Relaxed structures: amorphous As5Se70Te25

A learned potential made each cell by melting and quenching, and DFT then relaxed it at 0 K.

A cell of the glass, with its volume free (As4Se69Te25), relaxed in r2SCAN+rVV10:
98
Lattice="14.5856 0 0 0 14.5856 0 0 0 14.5856" pbc="T T T"
Te 14.476 0.781 0.159
Se 12.821 4.683 0.29
As 0.04 10.284 0.341
Se 7.296 7.215 0.594
Se 3.82 0.023 0.662
Te 3.412 5.354 0.684
Te 4.03 10.019 0.688
Se 7.619 10.968 0.816
Se 9.487 0.484 1.143
Se 13.436 13.403 1.24
Te 10.327 3.028 1.328
Se 2.006 11.367 1.32
Se 6.057 14.154 1.262
Te 9.216 9.051 1.442
Se 14.556 8.173 1.531
Se 11.238 11.022 1.538
Se 1.792 3.496 1.677
Se 11.229 5.754 1.652
Se 7.797 3.43 2.151
Se 2.382 0.126 2.622
Te 7.386 5.813 2.755
Te 6.127 11.396 2.872
Se 11.832 14.278 2.975
Se 0.366 4.56 3.116
Te 12.696 2.029 3.262
Te 12.866 9.077 3.389
As 3.466 2.111 3.521
Te 2.458 6.598 3.506
Se 4.224 8.556 3.573
Se 8.012 12.568 4.284
Te 2.184 10.102 4.421
Se 13.764 11.054 4.517
Se 4.03 4.999 4.71
Se 10.002 6.737 4.743
Te 0.206 0.64 4.834
Se 7.077 1.293 4.778
Se 11.365 4.781 4.762
Se 3.298 12.212 4.81
Se 9.404 10.781 4.86
Se 13.892 7.173 5.138
Se 1.912 2.47 5.303
Se 4.957 0.712 5.42
Se 6.845 7.658 5.774
Se 7.664 5.528 6.316
Se 10.793 8.291 6.349
Se 8.225 2.344 6.504
Se 5.859 10.666 6.602
Se 14.352 8.54 6.913
Se 2.074 8.983 6.876
Te 8.327 9.532 6.92
Se 11.201 4.052 7.002
Se 6.472 12.846 7.133
Te 3.829 6.047 7.233
Te 0.522 12.443 7.327
Se 5.722 4.353 7.449
Se 11.283 12.671 7.4
Se 0.084 5.062 7.925
Se 11.122 0.364 7.959
Se 0.271 0.31 8.052
Se 12.447 5.646 8.244
Se 3.327 12.509 8.554
Te 8.725 0.719 8.859
Te 13.005 11.557 8.932
Se 3.611 2.065 9.15
Se 5.595 13.046 9.346
Se 0.221 3.171 9.38
Te 9.152 4.036 9.663
Se 6.809 9.085 9.703
Se 9.66 6.567 9.918
Se 4.19 7.123 9.909
Te 8.305 11.278 10.168
Se 0.699 0.061 10.406
As 2.309 3.717 10.421
Te 6.085 4.752 10.446
Se 1.921 7.308 10.41
Se 2.574 11.243 10.366
Se 5.469 2.17 10.536
Se 10.505 10.065 10.574
Se 7.807 7.49 11.121
Se 9.647 14.005 11.107
Se 13.198 14.083 11.37
Se 9.645 3.19 12.026
Te 3.06 12.866 12.302
Se 1.879 2.559 12.492
Se 13.477 7.24 12.496
Te 7.616 13.456 12.522
Se 12.332 5.181 12.614
As 2.392 7.924 12.727
Se 0.792 9.779 12.705
Se 12.816 1.296 12.838
Se 6.464 4.588 13.047
Te 9.901 9.216 13.05
Se 4.928 11.478 13.217
Te 8.916 5.323 13.383
Se 3.814 3.328 13.594
Se 0.871 6.359 13.688
Se 11.386 11.222 13.79
Te 7.471 1.167 14.224

A cell of the glass, with its volume free (As6Se71Te25), relaxed in r2SCAN+rVV10:
102
Lattice="14.9128 0 0 0 14.9128 0 0 0 14.9128" pbc="T T T"
Se 2.863 6.837 0.081
Se 7.984 2.242 0.237
Se 8.767 7.262 0.2
Te 7.306 11.696 0.464
Se 14.557 7.138 0.559
Se 11.28 8.812 0.623
Se 5.209 13.075 0.618
Se 13.263 10.129 0.843
Te 4.775 3.394 0.931
As 12.631 12.44 0.852
Se 2.544 4.393 1.124
Se 3.024 10.195 1.125
Se 14.695 2.421 1.244
Se 12.634 1.339 1.918
Se 8.505 5.815 2.044
Se 10.62 12.03 2.049
Se 3.756 12.094 2.238
Se 10.675 4.94 2.391
Se 5.942 8.949 2.498
Te 9.848 14.44 2.454
Te 14.527 7.279 3.129
Te 1.231 2.53 3.421
Se 4.491 7.429 3.639
Se 7.541 12 3.627
Se 5.664 5.408 3.672
Se 7.872 1.852 3.758
Te 3.813 1.01 3.855
Te 12.023 8.159 3.895
Se 12.67 1.977 4.183
Se 11.152 5.845 4.515
As 6.562 10.001 4.582
Te 14.78 0.542 4.841
Se 2.402 9.737 4.87
Se 2.614 14.037 4.965
Se 8.449 8.584 5.147
Se 2.166 5.483 5.236
Te 14.776 10.52 5.178
Te 11.768 14.05 5.405
Te 9.462 2.752 5.543
Te 6.403 0.418 5.574
Se 7.058 5.31 5.564
Se 7.932 13.216 5.627
Se 3.696 11.082 6.247
Te 14.726 6.652 6.41
Se 10.755 11.918 6.393
Se 5.478 3.748 6.606
Se 14.368 4.061 6.796
Se 0.182 12.341 6.84
Se 10.324 0.774 6.864
Se 2.944 2.278 7.404
Se 8.033 8.861 7.448
Te 3.32 5.749 7.469
Se 5.751 8.061 7.498
Se 5.144 13.812 7.626
Te 2.807 14.78 7.614
Se 12.475 7.397 7.687
Se 12.259 3.807 7.772
Se 4.331 9.793 8.179
Se 1.327 7.268 8.34
Se 1.065 10.994 8.676
Te 11.759 11.605 8.787
As 7.757 1.038 8.923
Te 6.44 4.091 9.014
Se 8.085 13.61 9.435
Te 12.506 5.659 9.53
Se 11.9 13.984 9.545
Se 5.667 1.86 10.019
Se 14.748 1.448 10.143
Se 9.484 1.74 10.494
Se 2.218 4.139 10.471
Se 4.979 12.246 10.629
Se 14.231 8.458 10.715
Se 0.56 11.887 10.699
As 9.861 14.284 10.91
Se 7.044 7.37 11.058
Se 1.814 2.016 11.329
Se 13.225 2.732 11.265
Se 8.924 5.971 11.417
Te 5.086 5.836 11.633
Se 13.613 10.492 11.64
Se 4.773 14.33 11.699
Se 0.806 5.161 12.22
Te 1.23 7.609 12.395
Te 4.544 10.474 12.43
As 6.884 2.047 12.901
Te 10.859 9.039 13.014
Se 6.873 14.499 13.004
Se 11.991 5.589 13.131
Se 9.877 11.382 13.108
Se 12.652 1.331 13.231
Se 14.357 14.695 13.297
Se 4.527 2.446 13.449
Se 6.826 10.024 13.374
Se 11.736 12.822 13.506
Te 2.272 13.01 13.545
As 8.352 5.328 13.661
Se 10.343 4.055 13.982
Te 5.206 6.77 14.334
Te 9.512 0.218 14.62
Se 1.209 10.965 14.684
Se 13.643 5.089 14.757
Se 1.323 0.016 14.877

A cell of the glass, with its volume free (As4Se69Te25), relaxed in r2SCAN+rVV10:
98
Lattice="14.7105 0 0 0 14.7105 0 0 0 14.7105" pbc="T T T"
Se 11.898 1.883 0.086
Te 2.783 10.823 0.15
Se 8.132 2.73 0.21
Se 0.179 3.958 0.258
Te 12.827 14.136 0.294
Se 7.782 6.301 0.449
Te 4.164 14.125 0.411
Te 8.735 13.583 0.899
Te 12.779 10.717 0.952
As 9.432 4.636 1.127
Se 2.951 8.545 1.146
Se 13.416 7.201 1.433
Se 3.52 2.356 1.51
Se 13.311 4.854 1.725
Se 4.413 11.955 1.76
Se 1.141 0.095 1.915
Se 3.882 5.925 1.954
Se 11.164 13.479 2.114
Te 8.786 1.35 2.224
Se 2.359 4.217 2.401
Se 6.47 9.289 2.608
Se 14.532 11.235 2.759
As 14.185 13.602 3.166
Se 6.465 0.874 3.348
Se 9.074 4.361 3.42
Te 7.353 6.961 3.384
Se 10.226 8.691 3.37
Se 13.904 7.974 3.597
Se 5.762 3.064 3.784
Te 2.809 9.5 4.011
Te 2.589 0.283 4.066
Se 1.381 7.415 4.212
Se 9.515 10.746 4.183
Te 4.91 6.002 4.307
Se 6.611 12.5 4.337
Se 11.913 3.126 4.417
As 7.167 10.168 4.693
Te 14.253 2.379 5.156
Se 11.133 7.43 5.195
Se 0.901 13.455 5.216
Se 0.546 4.683 5.581
Se 11.57 13.631 5.645
Te 9.551 0.458 5.898
Se 6.747 3.496 5.93
Se 4.842 12.66 5.871
Se 10.722 2.659 6.408
Se 9.339 6.606 6.462
Se 13.497 5.78 6.816
Te 2.251 10.208 6.787
Se 14.545 9.426 7.026
Se 3.238 3.086 7.131
Se 5.483 2.118 7.33
Se 6.387 13.019 7.749
Se 5.278 6.268 7.93
Te 12.361 12.729 7.922
Te 8.68 10.253 7.981
Se 11.469 10.41 7.996
Se 14.504 7.329 8.223
Se 2.99 6.51 8.317
Se 0.601 1.271 8.384
Se 9.408 7.841 8.465
Se 6.183 9.527 8.85
Se 8.251 1.508 9.133
Se 3.957 0.368 9.155
Se 8.958 13.857 9.184
As 2.584 2.341 9.369
Se 12.749 3.669 9.365
Se 5.581 11.681 9.494
Te 2.789 8.608 9.806
Te 1.965 12.245 9.868
Se 14.194 0.158 10.104
Te 6.478 6.035 10.211
Se 14.323 11.045 10.322
Te 11.992 1.581 10.54
Te 14.624 4.814 10.687
Se 11.147 6.462 11.074
Se 7.231 1.859 11.157
Te 5.247 0.148 11.391
Se 8.579 13.097 11.353
Se 10.545 10.014 11.473
Te 4.831 4.439 11.708
Se 10.764 12.298 11.903
Se 13.243 6.709 11.975
Te 1.832 7.307 12.058
Se 2.469 13.199 12.164
Se 10.25 4.638 12.329
Se 13.868 11.654 12.484
Te 1.209 0.853 12.689
Se 4.449 10.516 12.729
Se 8.075 5.251 12.885
Se 3.887 6.308 13.209
Se 13.369 2.972 13.338
Te 6.134 8.859 13.465
Se 9.956 9.261 13.662
Se 3.006 2.335 13.833
Se 14.251 9.682 13.851
Se 6.469 14.192 14.077
Se 8.08 10.484 14.216

A cell of the glass, with its volume free (As6Se71Te25), relaxed in r2SCAN+rVV10:
102
Lattice="14.9386 0 0 0 14.9386 0 0 0 14.9386" pbc="T T T"
Se 13.821 13.333 0.109
Te 4.103 12.34 0.576
Se 5.937 0.182 0.775
As 7.658 7.723 0.867
As 0.748 14.507 1.17
Se 6.92 5.445 1.299
Se 7.412 1.953 1.367
Se 10.008 7.397 1.367
Se 3.478 2.976 1.519
Se 11.229 4.336 1.531
Te 0.53 9.094 1.611
Se 12.693 12.467 2.021
Se 3.323 5.239 2.078
Se 2.074 12.695 2.093
Se 12.493 2.42 2.249
Te 10.46 13.758 2.225
Te 7.304 11.368 2.735
Se 2.541 8.337 2.898
Te 5.589 13.619 2.872
Se 5.427 5.581 3.103
Te 9.749 9.019 3.344
Se 14.618 14.847 3.296
Te 10.937 1.085 3.725
Se 0.546 2.069 3.719
Te 3.134 1.93 3.822
Te 6.518 2.286 3.783
Se 7.484 8.201 4.075
Te 3.776 10.258 4.138
Se 12.85 6.331 4.222
Se 9.801 4.624 4.433
Se 7.406 14.904 4.363
Se 8.59 11.832 4.905
Te 13.008 9.429 4.963
Te 1.61 11.213 5.455
Se 12.368 11.785 5.547
Se 14.717 6.82 5.674
Te 7.804 6.167 5.763
As 11.355 5.468 5.971
Se 4.205 4.465 6.47
Se 7.279 10.732 6.524
Se 1.574 14.521 6.687
Se 1.464 1.902 6.899
Se 9.914 7.288 6.923
Se 11.771 2.154 7.063
Te 5.34 2.265 7.078
Se 7.818 2.983 7.053
Te 5.815 7.794 7.175
Se 1.388 9.384 7.195
Se 4.569 12.78 7.231
Se 11.136 11.465 7.52
Se 14.595 13.546 7.63
Se 7.624 14.441 7.553
Se 13.946 6.674 7.832
Se 11.414 14.873 7.815
Te 12.315 8.913 7.972
As 6.699 12.339 8.325
Se 4.748 5.817 8.363
Se 11.911 3.483 9.008
Se 2.232 2.375 9.146
Se 3.632 14.028 9.094
Se 9.404 14.89 9.071
Se 2.275 10.216 9.224
Se 8.347 2.964 9.313
Se 0.838 4.211 9.419
Se 5.63 9.686 9.938
Se 9.215 11.458 9.908
Se 13.843 3.049 10.236
Se 8.026 5.203 10.163
Te 0.282 13.419 10.177
Te 8.19 9.281 10.432
Se 0.431 10.119 10.638
Te 11.445 8.082 10.654
Se 5.302 13.576 10.688
Se 12.809 13.037 10.836
Se 0.332 7.725 11.095
Te 11.916 0.46 11.313
Se 5.216 2.202 11.361
Se 4.028 4.246 11.489
Se 9.795 4.803 11.636
Se 2.545 7.307 11.592
Te 4.71 11.291 11.768
Se 8.502 12.927 11.91
Te 0.28 0.837 12.592
As 5.932 6.988 12.565
Se 12.558 9.263 12.634
Se 2.586 14.605 12.778
Te 8.609 1.27 13.052
Se 11.466 11.278 13.231
Se 4.25 1.219 13.272
Se 8.741 3.769 13.489
Se 4.864 5.043 13.545
Se 8.145 7.198 13.522
Te 7.615 11.311 13.526
Se 0.693 4.446 13.553
Te 11.046 0.326 13.949
As 2.633 7.618 14.025
Se 4.865 8.642 14
Se 1.442 9.713 14.244
Se 11.98 4.655 14.267
Se 0.592 2.336 14.652
Se 14.066 5.715 14.714
Se 9.861 10.964 14.895

A cell of the glass, with its volume free (As4Se69Te25), relaxed in r2SCAN+rVV10:
98
Lattice="14.7172 0 0 0 14.7172 0 0 0 14.7172" pbc="T T T"
Te 9.537 6.168 0.045
Se 6.093 0.595 0.186
Se 5.905 8.753 0.235
Se 2.524 10.107 0.224
Se 0.03 4.485 0.516
Se 11.711 12.786 0.533
Te 6.846 4.611 0.636
Te 14.315 1.045 0.747
Te 2.241 5.956 0.656
Se 3.83 1.05 0.846
Se 9.638 13.881 0.8
Te 9.429 3.814 1.62
Se 12.254 3.001 1.741
Se 7.575 11.54 1.879
Se 13.218 13.74 2.01
Se 11.661 9.207 2.215
Se 0.327 7.9 2.33
Se 2.58 10.83 2.472
As 4.21 14.104 2.624
Se 1.08 1.504 2.702
Se 1.986 13.103 2.729
Se 3.091 5.284 2.88
Te 12.714 7.027 2.921
Te 5.934 6.76 3.109
Se 6.204 10.148 3.221
Te 5.863 2.425 3.297
Se 8.514 7.376 3.282
Se 10.055 0.997 3.443
Se 13.3 3.776 3.695
Te 11.947 10.738 4.246
Te 1.77 7.714 4.446
Se 4.064 0.896 4.505
Se 4.984 11.579 4.64
Se 13.935 1.742 4.684
Se 8.914 14.081 4.72
Se 10.097 2.692 5.081
Te 7.205 3.77 5.225
Se 0.77 10.075 5.232
Te 9.329 10.712 5.157
Se 5.491 5.763 5.399
Se 9.022 8.191 5.446
Se 0.027 13.665 5.888
Te 11.027 13.645 6.204
Se 1.571 4.397 6.579
Se 12.654 6.823 6.647
Se 5.923 8.764 6.617
Se 2.2 13.91 6.638
Te 11.892 1.591 6.746
Se 6.096 11.123 6.751
Se 13.75 10.255 6.941
Se 6.184 0.392 7.093
Se 3.619 8.348 7.149
Se 5.184 2.466 7.517
Te 2.611 11.394 7.453
Se 9.486 4.687 7.605
As 11.952 4.788 7.699
Se 1.438 2.356 7.752
Se 13.499 14.174 7.84
Se 1.414 5.971 8.315
Se 8.551 6.686 8.301
Se 8.096 0.591 8.535
Se 3.586 6.6 8.812
As 12.841 7.863 8.823
Se 0.478 10.889 8.788
Te 9.485 12.977 8.836
Se 10.738 9.057 8.985
Se 3.404 2.429 9.082
Se 11.842 11.163 9.151
Se 3.626 12.653 9.5
Se 6.815 10.385 9.739
Se 12.214 5.725 9.871
Te 0.76 14.494 10.295
Se 7.991 5.748 10.601
Se 13.563 1.345 10.943
Te 4.56 10.638 10.876
Se 8.154 11.94 10.93
Te 6.751 14.682 11.145
Te 5.698 2.506 11.593
Se 1.086 3.692 11.644
Se 2.907 5.157 11.915
Se 10.135 0.05 12.023
Se 8.121 7.597 11.983
Se 11.37 7.893 12.035
Se 2.499 0.394 12.095
Se 12.457 14.468 12.373
Te 5.596 7.992 12.538
Te 11.073 10.382 12.589
Se 0.374 12.009 12.686
Te 7.839 3.747 12.819
Te 13.969 5.053 12.872
Se 5.862 13.534 13.444
Se 3.809 4.383 13.962
Se 9.644 1.09 14.121
Te 1.785 13.704 14.107
Se 11.994 7.093 14.224
As 7.187 10.77 14.31
Se 0.249 10.334 14.353
Se 9.555 10.076 14.593

A cell of the glass, with its volume free (As6Se71Te25), relaxed in r2SCAN+rVV10:
102
Lattice="14.8481 0 0 0 14.8481 0 0 0 14.8481" pbc="T T T"
Se 10.71 12.849 0.809
Se 14.285 12.917 0.908
Se 5.841 11.415 1.149
As 4.232 14.613 1.197
Te 14.098 0.602 1.347
Se 13.447 6.692 1.419
Te 0.753 8.004 1.545
Se 10.304 1.961 1.645
Se 1.572 12.258 1.614
Se 5.837 4.167 1.988
Se 7.884 10.599 2.146
Se 5.765 7.772 2.202
Se 9.192 12.46 2.572
Te 2.147 3.498 2.708
Se 5.415 13.167 2.696
Se 14.451 3.391 2.789
Se 3.927 9.028 2.91
Se 5.855 2.1 3.06
Se 8.619 6.292 3.071
Se 10.628 7.671 3.156
Se 0.049 9.852 3.232
Te 11.659 14.598 3.301
Se 13.439 5.427 3.423
Se 2.732 7.223 3.948
Te 8.096 1.848 4.465
Se 12.742 12.416 4.464
As 1.13 0.947 4.954
Se 13.785 8.719 4.974
Se 12.371 1.529 5.09
Se 2.65 2.787 5.12
Te 10.099 9.255 5.092
Se 7.955 6.097 5.246
Se 4.382 6.208 5.276
As 1.294 12.402 5.532
Se 2.841 14.217 5.537
Te 7.199 8.616 5.764
Se 2.878 10.641 5.996
Se 9.517 12.728 5.96
Se 0.575 5.465 6.091
Te 11.401 6.728 6.389
As 0.708 7.878 6.439
Te 10.335 1.149 6.604
Se 6.867 1.646 6.725
Se 4.9 11.593 6.695
Te 12.051 12.525 6.909
Se 4.926 7.662 7.002
Se 14.781 1.291 7.079
Se 12.59 4.386 7.069
As 5.952 3.794 7.33
Se 10.484 3.51 7.732
Se 7.984 12.222 7.652
Se 0.26 12.846 7.77
Se 1.995 5.372 7.967
Te 8.457 9.751 8.133
Se 13.983 7.9 8.279
Te 1.93 1.855 8.583
Se 7.708 4.937 8.571
Se 10.264 6.88 8.738
Se 4.677 11.832 9.047
Se 1.097 11.028 9.066
Se 4.943 2.775 9.299
Se 2.64 14.297 9.357
Se 12.563 1.374 9.769
Se 6.345 6.403 9.825
Te 0.431 6.315 9.854
Te 10.264 13.228 9.854
Se 3.202 8.252 10.013
Te 5.301 9.654 10.203
Se 13.955 10.486 10.17
Se 11.293 8.306 10.28
Se 6.277 14.677 10.449
Se 6.699 2.11 10.744
Te 11.098 3.142 10.918
Se 12.296 14.338 11.117
Te 0.479 3.268 11.228
Se 4.012 14.6 11.246
Te 3.561 4.386 11.48
Te 9.483 11.359 11.736
Se 12.723 6.992 11.756
Se 6.004 5.388 11.917
Te 1.922 8.556 12.292
Te 13.852 11.905 12.315
Te 0.794 0.672 12.416
Se 7.259 12.142 12.649
Se 8.882 0.59 12.94
Se 9.141 6.577 13.05
Se 12.139 2.956 13.232
Se 0.033 4.693 13.374
Se 3.335 10.018 13.546
Se 12.277 8.431 13.576
Te 2.396 5.74 13.703
Se 6.452 9.01 13.716
Se 14.106 9.869 13.908
Se 5.609 0.158 14.079
Se 8.704 8.544 14.27
Te 11.03 0.737 14.438
As 7.724 13.855 14.378
Se 1.337 1.382 14.748
Se 6.814 3.64 14.726
Te 9.168 4.582 14.691
Se 5.48 7.145 14.812
Se 3.092 12.878 14.769
